Relaxed surfaces of Li5Ni3Cu2O10 (P-1)

Miller indices refer to the conventional cell with roughly a = 4.9 Å, b = 7.6 Å, c = 5.2 Å, alpha = 74.7°, beta = 78.2°, gamma = 105.2°. A slab's termination, or an adsorbate's site, needn't be the most stable one. Unless it was free, the lattice is the bulk crystal's, which may come from another functional.

A (111) slab (16 Cu, 40 Li, 24 Ni and 80 O atoms), relaxed in r2SCAN with the first 64 atoms held:
160
Lattice="10.312 0 0 -2.2928 9.8884 0 0 0 26.811" pbc="T T F"
O 5.819 1.045 11.045
O -0.484 5.989 11.045
Ni 4.371 2.251 11.064
O 2.961 3.498 11.071
Li 1.248 4.666 11.095
Ni 8.38 7.195 11.064
O 6.971 8.442 11.071
Li 5.258 9.61 11.095
O 3.288 0.852 11.704
Li 1.617 1.996 11.738
Cu 8.768 4.474 11.743
O 7.298 5.796 11.704
Li 5.626 6.94 11.738
Cu 2.466 9.419 11.743
O -0.011 3.243 11.794
O 3.998 8.187 11.794
Cu 9.176 1.781 12.433
O 7.644 3.012 12.381
Li 6.015 4.259 12.438
Cu 2.874 6.725 12.433
O 1.341 7.956 12.381
Li -0.287 9.203 12.438
O 0.335 0.459 12.472
O 4.344 5.403 12.472
O 8.116 0.265 13.131
Li 6.384 1.589 13.08
O 4.671 2.757 13.104
Ni 3.262 4.004 13.111
O 1.814 5.21 13.131
Li 0.082 6.533 13.08
O -1.631 7.701 13.104
Ni 7.271 8.948 13.111
O 5.029 0.059 13.68
Ni 3.623 1.311 13.74
Li 0.472 3.783 13.74
O 9.038 5.003 13.68
Ni 7.632 6.255 13.74
Li 4.481 8.727 13.74
O 2.217 2.562 13.8
O 6.226 7.507 13.8
O 9.442 2.356 14.35
O 3.139 7.3 14.35
Li 0.861 1.032 14.4
Ni 7.993 3.561 14.369
O 6.584 4.809 14.376
Li 4.871 5.976 14.4
Ni 1.691 8.506 14.369
O 0.282 9.753 14.376
Cu 8.381 0.841 15.048
O 6.911 2.163 15.009
Li 5.24 3.306 15.043
Cu 2.079 5.785 15.048
O 0.608 7.107 15.009
Li -1.063 8.251 15.043
O 3.611 4.554 15.099
O 7.621 9.498 15.099
Li 5.629 0.626 15.743
Cu 2.487 3.091 15.738
O 0.955 4.322 15.686
Li -0.674 5.57 15.743
Cu 6.496 8.035 15.738
O 4.964 9.267 15.686
O 3.957 1.769 15.777
O 7.967 6.713 15.777
Li 3.497 1.01 7.216
O 1.717 2.275 7.175
Ni 0.292 3.566 7.243
O 9.177 4.765 7.207
Li 7.506 5.954 7.216
O 5.727 7.219 7.175
Ni 4.301 8.51 7.243
O 2.874 9.709 7.207
Li 7.896 3.436 7.88
O 6.201 4.669 7.902
Li 1.594 8.38 7.88
O -0.101 9.614 7.902
Ni 0.793 0.955 7.969
Ni 4.802 5.899 7.969
O 9.635 2.105 8.101
O 3.333 7.049 8.101
Cu 5.202 3.222 8.443
Cu -1.101 8.166 8.443
O 6.624 2.077 8.459
O 0.322 7.021 8.46
Li 8.244 0.838 8.66
O 3.806 4.476 8.722
Li 1.941 5.783 8.66
O 7.816 9.42 8.722
Li 2.43 3.031 8.927
Li 6.439 7.975 8.927
Cu 5.576 0.507 9.005
O 4.102 1.827 8.989
Cu -0.727 5.451 9.005
O 8.112 6.771 8.989
O 0.813 4.242 9.052
O 4.822 9.186 9.052
Li 2.786 0.226 9.823
O 8.535 3.922 9.843
Li 6.796 5.171 9.823
O 2.233 8.867 9.843
Ni -0.333 2.723 9.875
Ni 3.676 7.668 9.875
O 1.046 1.442 9.953
O 5.056 6.386 9.953
Li 7.103 2.5 10.465
Li 0.801 7.445 10.465
O 8.871 1.15 10.586
Ni 4.035 4.93 10.551
O 2.568 6.094 10.586
Ni -2.267 9.874 10.551
O 5.449 3.749 10.662
O -0.853 8.694 10.662
O 1.393 1.515 16.182
O 5.402 6.46 16.182
Ni 2.836 0.353 16.295
Li -0.269 2.846 16.338
O 8.313 4.137 16.284
Ni 6.846 5.297 16.295
Li 3.741 7.79 16.338
O 2.01 9.081 16.284
O 5.812 3.828 16.771
O -0.491 8.772 16.771
Ni 7.188 2.625 16.943
Ni 0.886 7.569 16.943
Li 0.145 0.124 17.015
O 8.578 1.355 16.985
Li 4.154 5.069 17.015
O 2.276 6.3 16.985
O 6.102 1.05 17.68
O 2.705 3.634 17.674
Ni 1.246 4.825 17.682
O -0.201 5.994 17.68
O 6.714 8.578 17.674
Ni 5.256 9.769 17.682
Li 4.431 2.31 17.793
Li 8.441 7.255 17.793
O 3.08 0.803 18.113
Li 8.85 4.501 18.149
O 7.09 5.747 18.113
Li 2.548 9.445 18.149
O 0.188 3.404 18.224
O 4.197 8.348 18.224
Cu 1.63 2.15 18.376
Cu 5.64 7.094 18.376
O 7.512 3.21 18.787
O 1.21 8.155 18.787
Li 9.275 1.893 18.895
Li 2.973 6.838 18.895
O 0.66 0.645 19.015
Cu 6.088 4.403 18.994
O 4.669 5.59 19.015
Cu -0.214 9.347 18.994
O 7.925 0.446 19.399
O 1.622 5.39 19.399
Ni 6.498 1.701 19.518
Li 3.415 4.265 19.532
Ni 0.195 6.646 19.518
Li 7.425 9.209 19.532
O 5.094 3.014 19.629
O -1.209 7.958 19.629

A (111) slab (16 Cu, 40 Li, 24 Ni and 80 O atoms), relaxed in r2SCAN:
160
Lattice="10.312 0 0 -2.2928 9.8884 0 0 0 26.774" pbc="T T F"
Cu 5.426 0.348 7.137
O 0.545 4.041 7.107
Cu -0.876 5.292 7.137
O 4.555 8.986 7.107
Li 2.251 2.797 7.205
Li 6.26 7.741 7.205
O 4.093 1.648 7.294
O 8.102 6.592 7.294
O 1.024 1.433 7.824
Ni -0.395 2.663 7.848
O 5.034 6.377 7.824
Ni 3.614 7.607 7.848
Li 2.716 0.25 7.854
O 8.422 3.792 7.875
Li 6.726 5.194 7.854
O 2.12 8.736 7.875
Ni 0.051 0.011 8.508
O 8.924 1.212 8.527
O 5.437 3.725 8.498
Ni 4.061 4.955 8.508
O 2.622 6.157 8.527
O -0.865 8.67 8.498
Li 7.086 2.556 8.581
Li 0.784 7.5 8.581
Li 1.224 4.732 8.87
Li 5.234 9.676 8.87
Ni 4.401 2.251 9.028
O 2.974 3.483 8.973
Ni 8.41 7.195 9.028
O 6.984 8.427 8.973
O 5.867 1.108 9.162
O -0.435 6.052 9.162
O 3.312 0.858 9.695
Li 1.624 2.023 9.722
Cu 8.787 4.486 9.737
O 7.321 5.803 9.695
Li 5.634 6.967 9.722
Cu 2.485 9.431 9.737
O -0.015 3.237 9.777
O 3.995 8.182 9.777
Cu 9.166 1.779 10.445
O 7.661 3.026 10.424
Li 6.01 4.235 10.417
Cu 2.863 6.724 10.445
O 1.358 7.97 10.424
Li -0.292 9.179 10.417
O 0.311 0.447 10.472
O 4.32 5.392 10.472
O 4.63 2.738 10.94
O -1.673 7.682 10.94
Li 6.4 1.564 11.057
Ni 3.24 3.997 11.088
Li 0.098 6.508 11.057
Ni 7.25 8.942 11.088
O 8.112 0.262 11.159
O 1.81 5.206 11.159
O 5.028 0.071 11.711
Ni 3.615 1.304 11.711
Li 0.469 3.788 11.723
O 9.038 5.015 11.711
Ni 7.625 6.248 11.711
Li 4.479 8.732 11.723
O 2.207 2.55 11.763
O 6.216 7.494 11.763
Li 0.863 1.034 12.419
O 9.452 2.366 12.377
Ni 7.993 3.561 12.379
O 6.579 4.802 12.368
Li 4.872 5.978 12.419
O 3.149 7.31 12.377
Ni 1.69 8.506 12.379
O 0.277 9.746 12.368
O 6.905 2.154 13.028
O 0.603 7.098 13.028
Cu 8.389 0.845 13.055
Li 5.251 3.32 13.125
O 3.615 4.537 13.069
Cu 2.087 5.789 13.055
Li -1.052 8.264 13.125
O 7.624 9.481 13.069
Li 5.617 0.612 13.649
Li -0.685 5.556 13.649
O 3.963 1.778 13.746
Cu 2.479 3.087 13.719
O 0.951 4.339 13.705
O 7.973 6.722 13.746
Cu 6.488 8.032 13.719
O 4.961 9.283 13.705
Ni 2.875 0.371 14.395
O 1.417 1.566 14.397
Li -0.306 2.898 14.355
O 8.299 4.074 14.406
Ni 6.885 5.315 14.395
O 5.426 6.51 14.397
Li 3.703 7.842 14.355
O 1.996 9.018 14.406
O 8.662 1.382 15.011
O 2.359 6.326 15.011
Li 0.087 0.144 15.051
Ni 7.253 2.628 15.063
O 5.84 3.861 15.063
Li 4.097 5.088 15.051
Ni 0.95 7.572 15.063
O -0.462 8.805 15.063
O 2.756 3.67 15.615
O 6.765 8.614 15.615
Li 4.468 2.368 15.717
Ni 1.326 4.879 15.686
Li 8.478 7.312 15.717
Ni 5.335 9.823 15.686
O 6.238 1.194 15.834
O -0.064 6.138 15.834
Cu 1.702 2.153 16.329
O 0.245 3.485 16.302
Cu 5.712 7.097 16.329
O 4.255 8.429 16.302
O 3.208 0.906 16.35
Li 8.867 4.641 16.357
O 7.217 5.85 16.35
Li 2.565 9.585 16.357
O 0.571 0.695 16.997
Cu 6.091 4.39 17.037
O 4.581 5.639 16.997
Cu -0.212 9.334 17.037
Li 9.244 1.909 17.052
O 7.556 3.073 17.079
Li 2.941 6.854 17.052
O 1.254 8.018 17.079
O 5.001 2.824 17.612
O -1.302 7.768 17.612
Ni 6.467 1.681 17.746
Ni 0.165 6.625 17.746
O 7.894 0.449 17.801
O 1.591 5.393 17.801
Li 3.342 4.144 17.904
Li 7.351 9.088 17.904
Li 3.782 1.376 18.193
O 1.944 2.72 18.247
Li 7.792 6.32 18.193
O 5.954 7.664 18.247
O 5.431 0.207 18.276
Ni 0.505 3.921 18.266
O -0.871 5.151 18.276
Ni 4.514 8.865 18.266
O 2.446 0.14 18.899
Ni 0.951 1.269 18.926
O -0.468 2.499 18.95
Li 8.152 3.682 18.92
O 6.456 5.084 18.899
Ni 4.961 6.213 18.926
O 3.542 7.443 18.95
Li 1.85 8.627 18.92
O 6.775 2.284 19.48
O 0.473 7.228 19.48
Li 8.618 1.135 19.569
Cu 5.442 3.584 19.637
Li 2.315 6.079 19.569
Cu -0.86 8.529 19.637
O 4.021 4.835 19.667
O 8.03 9.779 19.667

A (100) slab (12 Cu, 30 Li, 18 Ni and 60 O atoms), relaxed in r2SCAN:
120
Lattice="7.5649 0 0 -2.489 9.8423 0 0 0 26.8568" pbc="T T F"
Li 0.649 2.256 7.103
O 2.247 3.613 7.06
Ni 3.878 4.646 7.138
Li -0.596 7.177 7.103
O 1.002 8.534 7.06
Ni 2.633 9.567 7.138
O 6.696 0.804 7.21
O 5.452 5.725 7.21
O -0.326 3.763 7.926
Cu 1.186 4.848 7.865
O -1.57 8.684 7.927
Cu -0.058 9.769 7.865
O 3.94 1.006 8.067
Li 5.744 2.321 8.069
O 2.695 5.928 8.067
Li 4.499 7.242 8.069
O 1.335 1.191 8.704
Li 2.906 2.602 8.701
O 0.09 6.112 8.705
Li 1.661 7.523 8.701
Ni 7.377 0.1 8.79
O 4.626 3.895 8.85
Ni 6.133 5.021 8.79
O 3.381 8.816 8.85
Cu 4.636 0.326 9.812
O 6.352 1.376 9.787
Li 0.299 2.865 9.769
Cu 3.392 5.247 9.812
O 5.108 6.297 9.787
Li -0.946 7.787 9.769
O 1.843 4.128 10.024
O 0.598 9.049 10.024
O -0.804 4.378 10.515
O -2.048 9.299 10.515
Ni 1.976 0.551 10.688
Li 5.121 3.082 10.719
Ni 0.731 5.473 10.688
Li 3.876 8.004 10.719
O 3.514 1.679 10.763
O 2.269 6.601 10.763
O 0.85 1.856 11.49
O -0.395 6.777 11.49
Ni 6.853 0.833 11.566
Li 2.423 3.243 11.623
O 4.078 4.674 11.611
Ni 5.609 5.754 11.566
Li 1.178 8.164 11.623
O 2.834 9.595 11.611
O 5.701 2.262 12.523
Li -0.277 3.541 12.514
O 4.457 7.184 12.523
Li -1.521 8.462 12.514
Cu 4.132 1.067 12.556
O 1.225 4.911 12.626
Cu 2.888 5.988 12.556
O -0.019 9.832 12.626
O 7.415 0.251 13.321
O 6.17 5.172 13.321
Ni 1.423 1.327 13.428
Li 4.583 3.788 13.428
Ni 0.179 6.248 13.428
Li 3.339 8.709 13.428
O 2.997 2.404 13.536
O 1.752 7.325 13.536
O 0.377 2.665 14.231
O -0.868 7.586 14.231
O 4.71 0.392 14.334
Cu 6.279 1.588 14.301
Li 1.879 4.035 14.343
O 3.465 5.313 14.334
Cu 5.034 6.509 14.301
Li 0.634 8.956 14.343
O 5.089 2.902 15.245
Li -0.821 4.333 15.234
O 3.844 7.823 15.245
Li -2.066 9.254 15.234
Ni 3.558 1.822 15.291
Ni 2.314 6.743 15.291
O 1.996 0.799 15.367
O 0.752 5.72 15.367
O 6.898 0.975 16.094
Li 4.046 4.493 16.137
O 5.653 5.896 16.094
Li 2.802 9.414 16.137
Ni 0.871 2.103 16.169
Ni -0.374 7.024 16.169
O 2.406 3.198 16.342
O 1.161 8.119 16.342
O -0.241 3.448 16.833
O -1.485 8.369 16.833
Cu 5.775 2.328 17.045
Cu 4.531 7.25 17.045
O 4.059 1.278 17.07
Li 1.303 4.71 17.088
O 2.815 6.2 17.07
Li 0.058 9.631 17.088
O 4.541 3.681 18.007
O 3.297 8.602 18.007
Ni 3.034 2.554 18.067
Ni 1.79 7.476 18.067
Li 7.506 0.052 18.156
O 1.512 1.464 18.152
Li 6.261 4.974 18.156
O 0.267 6.385 18.152
Li 4.668 0.334 18.788
O 6.472 1.648 18.789
Li 3.423 5.255 18.788
O 5.227 6.569 18.79
O 1.928 3.813 18.93
O 0.683 8.734 18.93
Cu 0.416 2.727 18.992
Cu -0.829 7.649 18.992
O 3.715 1.851 19.647
O 2.471 6.772 19.647
Ni 5.289 2.93 19.719
Ni 4.044 7.851 19.719
Li 2.197 0.399 19.754
O -0.645 3.963 19.797
Li 0.953 5.32 19.754
O -1.89 8.884 19.797

A (011) slab (12 Cu, 30 Li, 18 Ni and 60 O atoms), relaxed in r2SCAN:
120
Lattice="4.9271 0 0 -1.3755 14.7289 0 0 0 27.1871" pbc="T T F"
O 3.429 5.777 7.113
O 0.278 13.142 7.113
Li 0.932 0.157 7.215
Li 2.708 7.521 7.215
O -0.198 2.355 7.346
Cu 4.028 4.134 7.282
O 1.578 9.72 7.346
Cu 0.877 11.499 7.282
O 2.261 1.259 8.056
Ni 1.421 2.935 8.111
O 0.736 4.634 8.078
Li -0.026 6.496 8.114
O 4.037 8.623 8.056
Ni 3.197 10.299 8.111
O 2.511 11.999 8.078
Li 1.75 13.86 8.114
Li 2.36 5.505 8.841
Li -0.792 12.869 8.841
Ni 3.871 1.816 8.931
O 2.949 3.605 8.86
Ni 0.72 9.181 8.93
O -0.203 10.97 8.86
O 1.615 7.354 9.039
O 3.391 14.719 9.039
O 0.557 2.365 9.846
O 2.333 9.729 9.846
Ni 1.391 0.685 9.873
Li -0.112 4.387 9.933
Ni 3.167 8.05 9.873
Li 1.664 11.751 9.934
O 3.962 6.349 9.97
O 0.811 13.714 9.97
O 3.015 1.388 10.585
O -0.136 8.752 10.585
Li 2.258 3.288 10.812
Cu 0.713 6.952 10.805
Li -0.893 10.652 10.812
Cu 2.489 14.316 10.805
O 1.508 5.174 10.858
O 3.284 12.538 10.858
O 0.53 0.265 11.729
Li 4.695 2.164 11.727
Cu 3.118 5.841 11.724
O 2.306 7.63 11.729
Li 1.544 9.529 11.727
Cu -0.034 13.205 11.724
O 4.004 4.076 11.797
O 0.852 11.44 11.797
Ni 0.62 4.724 12.65
O -0.144 6.466 12.59
Ni 2.395 12.088 12.65
O 1.632 13.83 12.59
Li 2.104 1.048 12.692
O 1.428 3.011 12.718
Li 3.88 8.412 12.692
O 3.204 10.375 12.718
O 2.222 5.33 13.491
O -0.93 12.695 13.491
Ni 2.995 3.614 13.594
Li 1.419 7.296 13.594
Ni -0.157 10.978 13.594
Li 3.195 14.661 13.594
O 3.768 1.898 13.697
O 0.616 9.262 13.697
Ni 0.443 2.504 14.538
O -0.365 4.217 14.469
Li 3.886 6.18 14.495
Ni 2.219 9.868 14.537
O 1.41 11.581 14.469
Li 0.734 13.544 14.496
O 1.206 0.762 14.597
O 2.982 8.126 14.597
O 1.986 3.152 15.39
O 3.762 10.516 15.39
Cu 2.872 1.387 15.463
Li 1.295 5.063 15.46
O 0.533 6.962 15.458
Cu -0.28 8.751 15.463
Li 3.07 12.428 15.46
O 2.308 14.327 15.458
O 4.481 2.054 16.329
O 1.33 9.418 16.329
Cu 0.349 0.276 16.382
Li 3.731 3.94 16.375
Cu 2.125 7.64 16.382
Li 0.58 11.305 16.375
O 2.974 5.84 16.602
O -0.177 13.204 16.602
O 2.028 0.879 17.217
O 3.803 8.243 17.217
Li 1.175 2.841 17.254
O 0.505 4.863 17.341
Ni -0.329 6.542 17.314
Li 2.95 10.206 17.254
O 2.281 12.228 17.341
Ni 1.447 13.907 17.314
O 1.223 7.238 18.148
O 2.999 14.602 18.148
Li 3.63 1.723 18.346
O 3.041 3.622 18.327
Ni 2.118 5.412 18.257
Li 0.479 9.088 18.346
O -0.11 10.987 18.327
Ni -1.033 12.776 18.257
Li 1.089 0.732 19.073
O 0.327 2.593 19.109
Ni -0.358 4.293 19.076
O 3.729 5.969 19.131
Li 2.865 8.096 19.073
O 2.103 9.958 19.109
Ni 1.417 11.657 19.076
O 0.577 13.334 19.131
O 1.26 4.873 19.841
O 3.036 12.237 19.841
Cu 1.961 3.093 19.905
Cu 3.737 10.458 19.905
Li 0.13 7.071 19.972
Li 1.906 14.435 19.972
O 2.56 1.45 20.074
O -0.591 8.815 20.074

A (120) slab (20 Cu, 50 Li, 30 Ni and 100 O atoms), relaxed in r2SCAN with the first 60 atoms held:
200
Lattice="10.1521 0 0 -0.021 14.0499 0 0 0 25.8229" pbc="T T F"
O 4.31 9.91 11.635
O 9.386 9.91 11.635
O 4.348 12.65 11.613
O 9.424 12.65 11.613
O 4.435 1.38 11.658
O 9.511 1.38 11.658
O 4.395 4.14 11.662
O 9.471 4.14 11.662
O 4.279 7.024 11.664
O 9.355 7.024 11.664
O 1.714 2.806 11.796
O 6.79 2.806 11.796
O 1.598 5.689 11.798
O 6.674 5.689 11.798
O 1.558 8.449 11.802
O 6.634 8.449 11.802
O 1.624 11.229 11.847
O 6.7 11.229 11.847
O 1.662 13.969 11.825
O 6.738 13.969 11.825
Cu 0.95 1.399 12.913
Cu 6.026 1.399 12.913
Li 3.465 2.804 12.911
Li 8.541 2.804 12.911
Cu 0.905 4.209 12.91
Cu 5.981 4.209 12.91
Li 3.468 5.66 12.922
Li 8.544 5.66 12.922
Ni 0.889 7.04 12.903
Ni 5.965 7.04 12.903
Li 3.475 8.431 12.924
Li 8.551 8.431 12.924
Ni 0.917 9.829 12.911
Ni 5.993 9.829 12.911
Li 3.434 11.228 12.899
Li 8.51 11.228 12.899
Ni 0.945 12.618 12.92
Ni 6.021 12.618 12.92
Li 3.442 13.999 12.901
Li 8.518 13.999 12.901
O 0.141 2.803 14.027
O 5.217 2.803 14.027
O 0.171 5.689 13.998
O 5.247 5.689 13.998
O 0.209 8.429 13.976
O 5.286 8.429 13.976
O 0.276 11.21 14.021
O 5.352 11.21 14.021
O 0.235 13.97 14.025
O 5.311 13.97 14.025
O 2.536 1.468 14.161
O 7.612 1.468 14.161
O 2.496 4.228 14.165
O 7.572 4.228 14.165
O 2.562 7.009 14.21
O 7.638 7.009 14.21
O 2.6 9.749 14.188
O 7.676 9.749 14.188
O 2.631 12.635 14.159
O 7.707 12.635 14.159
O 5.049 2.807 7.238
O 10.125 2.807 7.238
O 5.057 5.618 7.25
O 10.133 5.618 7.25
O 4.987 8.446 7.216
O 10.063 8.446 7.216
O 4.895 11.245 7.161
O 9.971 11.245 7.161
O 4.978 14.035 7.209
O 10.054 14.035 7.209
Cu 4.116 12.654 8.042
Cu 9.192 12.654 8.042
Ni 4.297 1.401 8.141
Ni 9.373 1.401 8.141
Cu 4.14 9.839 8.06
Cu 9.216 9.839 8.059
Ni 4.326 4.202 8.164
Ni 9.402 4.202 8.164
Ni 4.313 7.022 8.156
Ni 9.389 7.022 8.156
Li 1.583 2.777 8.306
Li 6.659 2.777 8.306
Li 1.582 5.623 8.335
Li 6.658 5.623 8.335
Li 1.414 11.262 8.307
Li 6.49 11.262 8.306
Li 1.488 13.986 8.321
Li 6.564 13.986 8.321
Li 1.502 8.516 8.352
Li 6.578 8.516 8.352
O 3.309 11.248 8.989
O 8.385 11.248 8.989
O 3.412 2.794 9.12
O 8.488 2.794 9.12
O 3.441 8.448 9.131
O 8.517 8.448 9.131
O 3.35 14.038 9.066
O 8.426 14.038 9.066
O 3.476 5.61 9.167
O 8.552 5.61 9.167
O 0.73 1.385 9.515
O 5.806 1.385 9.515
O 0.769 4.142 9.513
O 5.845 4.142 9.513
O 0.793 7.041 9.465
O 5.869 7.041 9.465
O 0.859 9.915 9.59
O 5.935 9.915 9.59
O 0.825 12.65 9.61
O 5.901 12.65 9.61
Li 2.589 1.402 10.491
Li 7.665 1.402 10.491
Li 2.586 4.15 10.504
Li 7.662 4.151 10.504
Li 2.562 7.025 10.537
Li 7.638 7.025 10.537
Cu 5.056 8.463 10.543
Cu 10.133 8.463 10.543
Li 2.574 9.887 10.518
Li 7.65 9.887 10.518
Li 2.583 12.664 10.504
Li 7.659 12.664 10.504
Ni 0.042 2.782 10.576
Ni 5.118 2.782 10.576
Cu -0.005 5.63 10.557
Cu 5.071 5.63 10.557
Ni 0.033 11.257 10.573
Ni 5.109 11.257 10.573
Ni 0.026 14.024 10.573
Ni 5.102 14.024 10.573
Ni 1.813 2.827 15.246
Ni 6.889 2.827 15.246
Ni 1.807 5.635 15.25
Ni 6.883 5.635 15.25
Ni 1.8 8.401 15.25
Ni 6.876 8.401 15.25
Li 4.345 1.458 15.318
Li 9.421 1.458 15.319
Li 4.342 4.206 15.332
Li 9.418 4.206 15.332
Li 4.326 6.994 15.319
Li 9.403 6.994 15.319
Li 4.336 9.772 15.305
Li 9.412 9.772 15.305
Cu 1.853 11.195 15.28
Cu 6.929 11.195 15.28
Li 4.347 12.634 15.286
Li 9.423 12.634 15.286
Cu 1.839 14.028 15.266
Cu 6.915 14.028 15.266
O 1.009 7.009 16.213
O 6.085 7.009 16.213
O 0.975 9.743 16.233
O 6.051 9.743 16.233
O 1.086 1.467 16.31
O 6.162 1.467 16.31
O 1.125 4.224 16.308
O 6.201 4.224 16.308
O 1.04 12.618 16.358
O 6.117 12.618 16.358
O 3.519 2.815 16.703
O 8.595 2.815 16.703
O 3.469 11.211 16.692
O 8.545 11.211 16.692
O 3.433 14.048 16.656
O 8.509 14.048 16.656
O 3.56 5.621 16.756
O 8.636 5.621 16.757
O 3.601 8.411 16.834
O 8.677 8.411 16.834
Li 0.272 2.832 17.517
Li 5.348 2.832 17.517
Li 0.346 5.673 17.502
Li 5.422 5.673 17.502
Li 0.42 8.397 17.516
Li 5.496 8.397 17.516
Li 0.332 11.142 17.471
Li 5.408 11.142 17.471
Li 0.251 14.035 17.488
Li 5.327 14.035 17.488
Ni 2.605 1.406 17.659
Ni 7.681 1.406 17.659
Ni 2.634 4.208 17.682
Ni 7.71 4.208 17.682
Ni 2.597 12.636 17.667
Ni 7.673 12.636 17.667
Cu 2.794 7.004 17.781
Cu 7.87 7.005 17.781
Cu 2.77 9.819 17.763
Cu 7.846 9.819 17.763
O 1.882 2.801 18.584
O 6.958 2.801 18.584
O 1.932 5.623 18.614
O 7.008 5.624 18.614
O 1.923 11.213 18.606
O 6.999 11.212 18.606
O 1.853 14.04 18.573
O 6.929 14.04 18.573
O 2.015 8.414 18.662
O 7.091 8.414 18.662
